Relaxed structures from a DFT study of a free-standing (101) film of 5 cation layers cut from tetragonal (P42/nmc) HfO2; indexed on a 3.6 × 3.6 × 5.2 Å cell, at +1.5% biaxial strain, bare

They can include metastable forms, forms that only their symmetry keeps from distorting, and reference structures, such as a clean host or a free molecule. Many lattices were held, and may come from another functional. Learned potentials proposed many of the starting structures, and made any amorphous part.

A bulk crystal (HfO2), relaxed in r2SCAN+rVV10 with the lattice of the film's plane held:
{"group": "P2_1/m", "cell": {"a": 3.542, "b": 3.619, "c": 5.179, "beta": 91.77}, "sites": [["Hf", "2e", 0.26, 0.25, 0.7513], ["O", "2e", 0.2502, 0.75, 0.4497], ["O", "2e", 0.2504, 0.75, 0.9471]]}

A film (20 Hf and 40 O atoms), relaxed in r2SCAN+rVV10:
60
Lattice="7.2375 0 0 3.6188 6.3635 0 0 0 27.6" pbc="T T F"
O 4.149 6.289 7.015
O 9.023 4.012 7.237
O 3.682 0.188 7.399
O 5.411 3.554 7.428
Hf 7.218 4.512 7.932
Hf 3.555 4.649 8.03
Hf 1.77 1.052 8.126
Hf 5.227 1.54 8.197
O 7.251 2.142 8.565
O 3.406 2.398 8.64
O 9.446 6.057 8.947
O 5.518 5.647 9.055
O 7.627 4.313 9.876
O 3.621 4.425 10.202
O 5.309 1.829 10.259
O 1.744 1.51 10.356
Hf 7.193 2.54 10.843
Hf 3.447 2.512 10.865
Hf 9.041 5.583 10.916
Hf 5.283 5.739 11.069
O 3.618 0.09 11.461
O 7.121 0.284 11.532
O 9.033 3.699 11.807
O 5.681 3.87 11.763
O 3.68 2.292 12.891
O 7.238 2.352 12.962
O 9.062 5.861 13.229
O 5.385 6.019 13.246
Hf 3.669 0.413 13.72
Hf 7.183 0.497 13.806
Hf 5.499 3.545 13.797
Hf 9.018 3.607 13.876
O 3.672 4.371 14.36
O 7.239 4.534 14.368
O 5.428 1.685 14.627
O 1.7 1.738 14.725
O 6.957 0.15 15.834
O 3.63 0.343 15.787
O 5.557 3.748 16.066
O 9.054 3.938 16.147
Hf 3.773 4.657 16.532
Hf 1.989 1.53 16.741
Hf 7.252 4.819 16.681
Hf 5.479 1.493 16.752
O 3.695 2.528 17.247
O 7.358 2.189 17.348
O 5.424 5.974 17.391
O 8.647 6.091 17.727
O 3.527 4.756 18.545
O 6.834 4.335 18.645
O 2.029 1.636 18.962
O 5.415 1.889 19.045
Hf 7.441 2.494 19.404
Hf 3.66 2.987 19.475
Hf 5.495 5.75 19.568
Hf 9.07 5.891 19.668
O 7.262 0.482 20.174
O 8.985 3.848 20.199
O 3.644 0.014 20.366
O 4.9 4.113 20.585

A film (20 Hf and 40 O atoms), relaxed in r2SCAN+rVV10:
60
Lattice="7.2375 0 0 3.6188 6.3635 0 0 0 27.7" pbc="T T F"
O 6.613 6.091 6.989
O 9.026 4.082 7.257
O 5.535 3.47 7.427
O 7.138 0.107 7.467
Hf 3.64 4.309 7.94
Hf 1.825 0.901 8.089
O 3.557 2.11 8.111
Hf 7.264 4.564 8.078
Hf 5.597 1.494 8.198
O 7.484 2.316 8.704
O 5.328 5.506 9.096
O 8.518 6.082 9.077
O 3.13 4.09 9.879
O 5.44 2.078 10.198
O 2.052 1.438 10.308
O 7.199 4.347 10.377
Hf 7.454 2.326 10.823
Hf 9.103 5.445 10.906
O 7.227 0.146 11.072
Hf 3.673 2.501 11.113
Hf 5.628 5.735 11.078
O 3.875 0.286 11.644
O 9.038 3.52 11.921
O 4.921 4.04 11.997
O 6.767 2.102 12.806
O 1.828 0.094 13.15
O 9.297 5.818 13.249
O 3.596 2.322 13.269
Hf 3.833 0.298 13.776
Hf 5.515 3.413 13.854
Hf 9.247 3.749 13.949
O 7.24 4.507 13.946
Hf 7.31 0.523 14.012
O 3.879 4.614 14.537
O 5.396 1.521 14.87
O 1.33 2.07 14.932
O 3.155 0.086 15.743
O 9.067 4.474 16.03
O 5.709 3.802 16.148
O 7.231 0.334 16.181
Hf 3.84 4.669 16.649
Hf 1.922 1.396 16.783
Hf 5.627 1.743 16.905
O 3.64 2.516 16.9
Hf 7.331 4.864 16.936
O 7.523 2.603 17.49
O 5.389 5.852 17.783
O 4.923 0.061 17.865
O 3.117 4.54 18.579
O 2.098 1.736 19.023
O 5.468 2.429 18.997
O 7.204 4.652 19.058
Hf 7.54 2.622 19.545
Hf 3.687 3.056 19.785
Hf 8.999 5.784 19.753
Hf 5.63 6.018 19.797
O 7.196 0.59 20.09
O 3.784 0.434 20.555
O 9.015 3.8 20.613
O 4.818 4.429 20.711
